Mg4As2S (P4/mmm)

The formula and the starting structure were drawn at random, so another structure may well be more stable.

How was it computed?
Structure relaxed by PBE in the program VASP. Relaxed separately: the machine-learned potential PET-OMat-S.

Computing times, on virtual CPUs of a shared server
Method | k-points | One run
PBE (VASP) | 7×7×7 | 73 s on 1 CPU
PET-OMat-S | n/a | under 1 s on 1 CPU
One run is the wall time to compute the 7-atom cell from scratch, at fixed geometry with those k-points, plus any analysis of its bands, orbitals and charges, which differs between methods.

A machine-learned potential finds that this structure, once disturbed, distorts and gains at least 26 meV per atom. The density of states is a broadened average over interpolated bands, and can be 20% or more from the value at the Fermi level itself. The formation energy's elemental references include the S8 molecule.

Where are the atoms?
The crystal is tetragonal (P4/mmm). Its primitive cell in fractional coordinates:
a, b, c = 5.421, 5.421, 5.29 Å; α, β, γ = 90°, 90°, 90°
Mg 0 0 0.5
Mg 0.5 0 0
Mg 0.5 0.5 0.5
Mg 0 0.5 0
S 0.5 0.5 0
As 0.5 0 0.5
As 0 0.5 0.5

What does the calculation predict?
Property | Method and value
Formation energy (eV/atom) | PBE gives −0.551, PET-OMat-S gives −0.548
Volume per atom (Å³) | PBE gives 22.21, PET-OMat-S gives 22.23
Density of states at E_F (states/eV per atom) | PBE gives 0.41

It has no band gap in PBE, and the states at the Fermi level are mainly As p.

What is known of its stability?
At 0 K, PET-OMat-S finds almost no stiffness against one strain.